Relaxed surfaces of Ti3GeSi5 (C2)

Miller indices refer to the conventional cell with roughly a = 4.8 Å, b = 8.2 Å, c = 6.6 Å, beta = 90.0°. A slab's termination, or an adsorbate's site, needn't be the most stable one. Unless it was free, the lattice is the bulk crystal's, which may come from another functional.

A (201) slab with N added as an adsorbate (4 Ge, 1 N, 20 Si and 12 Ti atoms), relaxed in RPBE with the first 18 atoms held:
37
Lattice="8.2215 0 0 4.016 7.1739 0 0 0 22.2948" pbc="T T F"
Ti 2.503 3.913 6.248
Si 9.291 6.302 6.167
Si 3.757 1.529 6.346
Ge 6.196 6.655 6.336
Ti 7.627 4.393 6.522
Si 8.95 2.112 6.606
Ti 6.418 1.345 6.891
Si 5.086 3.679 6.969
Si 3.504 6.117 6.974
Si 2.52 2.253 8.393
Si 9.357 4.76 8.421
Ti 7.931 7.074 8.441
Ti 0.702 0.4 8.673
Si 6.148 5.196 8.7
Ge 7.528 2.836 8.784
Si 5.005 2.181 9.1
Ti 3.629 4.505 9.097
Si 10.452 6.926 9.188
Si 7.919 5.448 10.583
Si 2.479 0.702 10.68
Ti 9.35 3.062 10.653
Ge 4.684 5.989 10.987
Si 7.501 1.206 11.085
Ti 6.134 3.574 11.119
Si 3.606 2.896 11.338
Ti 5 0.557 11.39
Si 10.355 5.365 11.428
Si 1.117 1.447 12.747
Si 8.029 3.955 12.773
Ti 6.412 6.201 13.002
Si 4.737 4.043 13.301
Si 3.603 1.445 13.427
Ti 11.634 6.648 13.37
Ge 6.244 1.854 13.528
Ti 2.174 3.703 13.571
Si 9.057 6.114 13.644
N 4.896 5.606 14.136

A (201) slab with N added as an adsorbate (4 Ge, 1 N, 20 Si and 12 Ti atoms), relaxed in RPBE with the first 18 atoms held:
37
Lattice="8.2215 0 0 4.016 7.1739 0 0 0 22.2948" pbc="T T F"
Ti 2.503 3.913 6.248
Si 9.291 6.302 6.167
Si 3.757 1.529 6.346
Ge 6.196 6.655 6.336
Ti 7.627 4.393 6.522
Si 8.95 2.112 6.606
Ti 6.418 1.345 6.891
Si 5.086 3.679 6.969
Si 3.504 6.117 6.974
Si 2.52 2.253 8.393
Si 9.357 4.76 8.421
Ti 7.931 7.074 8.441
Ti 0.702 0.4 8.673
Si 6.148 5.196 8.7
Ge 7.528 2.836 8.784
Si 5.005 2.181 9.1
Ti 3.629 4.505 9.097
Si 10.452 6.926 9.188
Si 7.913 5.446 10.609
Si 2.481 0.7 10.698
Ti 9.347 3.02 10.682
Ge 4.699 5.989 10.987
Si 7.512 1.163 11.058
Ti 6.147 3.574 11.095
Si 10.363 5.319 11.34
Ti 5.006 0.513 11.417
Si 3.64 2.888 11.384
Si 7.991 3.883 12.817
Si 1.128 1.369 12.854
Ti 6.501 6.256 12.896
Si 4.689 4.359 13.108
Ge 6.273 1.913 13.416
Ti 11.439 6.597 13.35
Si 3.637 1.53 13.49
Ti 2.235 3.851 13.631
Si 8.839 6.126 13.687
N 10.256 5.608 14.567

A (201) slab with N added as an adsorbate (4 Ge, 1 N, 20 Si and 12 Ti atoms), relaxed in RPBE with the first 18 atoms held:
37
Lattice="8.2215 0 0 4.016 7.1739 0 0 0 22.2948" pbc="T T F"
Ti 2.503 3.913 6.248
Si 9.291 6.302 6.167
Si 3.757 1.529 6.346
Ge 6.196 6.655 6.336
Ti 7.627 4.393 6.522
Si 8.95 2.112 6.606
Ti 6.418 1.345 6.891
Si 5.086 3.679 6.969
Si 3.504 6.117 6.974
Si 2.52 2.253 8.393
Si 9.357 4.76 8.421
Ti 7.931 7.074 8.441
Ti 0.702 0.4 8.673
Si 6.148 5.196 8.7
Ge 7.528 2.836 8.784
Si 5.005 2.181 9.1
Ti 3.629 4.505 9.097
Si 10.452 6.926 9.188
Si 7.933 5.439 10.582
Si 2.484 0.688 10.682
Ti 9.354 3.051 10.679
Ge 4.658 5.985 10.97
Si 7.53 1.174 11.083
Ti 6.135 3.58 11.111
Si 3.615 2.86 11.395
Si 10.347 5.342 11.381
Ti 4.99 0.516 11.517
Si 1.163 1.421 12.812
Si 7.997 3.89 12.81
Ti 6.517 6.193 12.817
Si 4.623 4.451 13.169
Ti 11.622 6.691 13.265
Ge 6.464 1.889 13.5
Ti 2.215 3.702 13.549
Si 3.965 1.827 13.683
Si 9.234 6.05 13.716
N 3.902 0.045 13.776

A (201) slab (4 Ge, 20 Si and 12 Ti atoms), relaxed in RPBE with the first 18 atoms held:
36
Lattice="8.2215 0 0 4.016 7.1739 0 0 0 22.2948" pbc="T T F"
Ti 2.503 3.913 6.248
Si 9.291 6.302 6.167
Si 3.757 1.529 6.346
Ge 6.196 6.655 6.336
Ti 7.627 4.393 6.522
Si 8.95 2.112 6.606
Ti 6.418 1.345 6.891
Si 5.086 3.679 6.969
Si 3.504 6.117 6.974
Si 2.52 2.253 8.393
Si 9.357 4.76 8.421
Ti 7.931 7.074 8.441
Ti 0.702 0.4 8.673
Si 6.148 5.196 8.7
Ge 7.528 2.836 8.784
Si 5.005 2.181 9.1
Ti 3.629 4.505 9.097
Si 10.452 6.926 9.188
Si 7.908 5.43 10.604
Si 2.469 0.693 10.695
Ti 9.335 3.028 10.696
Ge 4.683 5.987 11.01
Si 7.501 1.169 11.097
Ti 6.124 3.579 11.121
Ti 4.995 0.529 11.351
Si 3.622 2.896 11.4
Si 10.331 5.331 11.372
Si 1.118 1.355 12.836
Si 7.99 3.93 12.814
Ti 6.522 6.222 12.902
Si 4.615 4.39 13.19
Ti 11.491 6.661 13.274
Si 3.636 1.451 13.44
Ge 6.199 1.847 13.451
Ti 2.178 3.721 13.546
Si 9.012 6.139 13.63

A (20-1) slab with N added as an adsorbate (4 Ge, 1 N, 20 Si and 12 Ti atoms), relaxed in RPBE with the first 18 atoms held:
37
Lattice="8.2216 0 0 -4.0162 7.1739 0 0 0 22.2265" pbc="T T F"
Si -0.408 4.209 6.178
Ti 0.951 6.639 6.215
Si 6.509 1.69 6.307
Si 0.761 1.381 6.444
Ge 3.441 5.941 6.445
Ti 2.055 3.658 6.486
Si 3.942 1.806 6.902
Ti 5.317 4.112 6.88
Si -1.48 6.485 6.901
Si 6.406 0.291 8.384
Ti -0.449 2.646 8.437
Si 0.963 5.016 8.398
Ti -3.321 6.754 8.634
Ge 2.085 2 8.716
Si 3.451 4.369 8.71
Ti 3.913 0.128 9.085
Si 5.229 2.511 9.05
Si -1.48 4.939 9.096
Si 0.985 3.496 10.591
Ti 2.374 5.841 10.625
Si -0.375 0.986 10.66
Si 2.136 0.307 10.973
Ge 4.914 5.172 10.984
Ti 3.486 2.765 11.079
Si 5.379 0.928 11.338
Si -0.131 5.645 11.348
Ti -1.481 3.264 11.47
Ti 1.014 1.842 12.762
Si 2.359 4.258 12.804
Si 3.771 6.652 12.831
Ti -1.926 6.03 13.231
Ge 3.417 1.071 13.287
Si 4.834 3.893 13.319
Ti 1.29 6.478 13.516
Si 6.049 1.798 13.642
N -0.558 2.563 13.718
Si -0.187 4.286 13.664

A (20-1) slab with N added as an adsorbate (4 Ge, 1 N, 20 Si and 12 Ti atoms), relaxed in RPBE with the first 18 atoms held:
37
Lattice="8.2216 0 0 -4.0162 7.1739 0 0 0 22.2265" pbc="T T F"
Si -0.408 4.209 6.178
Ti 0.951 6.639 6.215
Si 6.509 1.69 6.307
Si 0.761 1.381 6.444
Ge 3.441 5.941 6.445
Ti 2.055 3.658 6.486
Si 3.942 1.806 6.902
Ti 5.317 4.112 6.88
Si -1.48 6.485 6.901
Si 6.406 0.291 8.384
Ti -0.449 2.646 8.437
Si 0.963 5.016 8.398
Ti -3.321 6.754 8.634
Ge 2.085 2 8.716
Si 3.451 4.369 8.71
Ti 3.913 0.128 9.085
Si 5.229 2.511 9.05
Si -1.48 4.939 9.096
Si 0.992 3.475 10.63
Ti 2.397 5.845 10.627
Si -0.385 0.976 10.679
Si 2.11 0.355 10.985
Ge 4.93 5.177 10.981
Ti 3.488 2.787 11.054
Si 5.329 0.936 11.334
Si -0.122 5.678 11.308
Ti -1.489 3.283 11.368
Ti 0.961 1.783 12.84
Si 2.381 4.249 12.827
Si 3.812 6.673 12.858
Ge 3.483 1.183 13.206
Si 4.904 3.707 13.236
Ti -1.762 5.904 13.314
Si 6.454 1.648 13.457
Si -0.037 3.896 13.625
Ti 1.156 6.407 13.613
N -0.296 5.372 14.518

A (20-1) slab (4 Ge, 20 Si and 12 Ti atoms), relaxed in RPBE with the first 18 atoms held:
36
Lattice="8.2216 0 0 -4.0162 7.1739 0 0 0 22.2265" pbc="T T F"
Si -0.408 4.209 6.178
Ti 0.951 6.639 6.215
Si 6.509 1.69 6.307
Si 0.761 1.381 6.444
Ge 3.441 5.941 6.445
Ti 2.055 3.658 6.486
Si 3.942 1.806 6.902
Ti 5.317 4.112 6.88
Si -1.48 6.485 6.901
Si 6.406 0.291 8.384
Ti -0.449 2.646 8.437
Si 0.963 5.016 8.398
Ti -3.321 6.754 8.634
Ge 2.085 2 8.716
Si 3.451 4.369 8.71
Ti 3.913 0.128 9.085
Si 5.229 2.511 9.05
Si -1.48 4.939 9.096
Si 1.013 3.48 10.627
Ti 2.402 5.836 10.642
Si -0.365 0.972 10.675
Si 2.122 0.331 11.016
Ge 4.928 5.156 11.011
Ti 3.496 2.758 11.091
Si 5.344 0.917 11.346
Ti -1.492 3.26 11.285
Si -0.114 5.647 11.331
Ti 0.987 1.833 12.843
Si 2.356 4.23 12.821
Si 3.851 6.682 12.825
Ti -1.831 5.937 13.24
Ge 3.501 1.091 13.283
Si 5.031 3.692 13.276
Si 6.524 1.695 13.418
Ti 1.311 6.431 13.514
Si -0.153 4.053 13.554
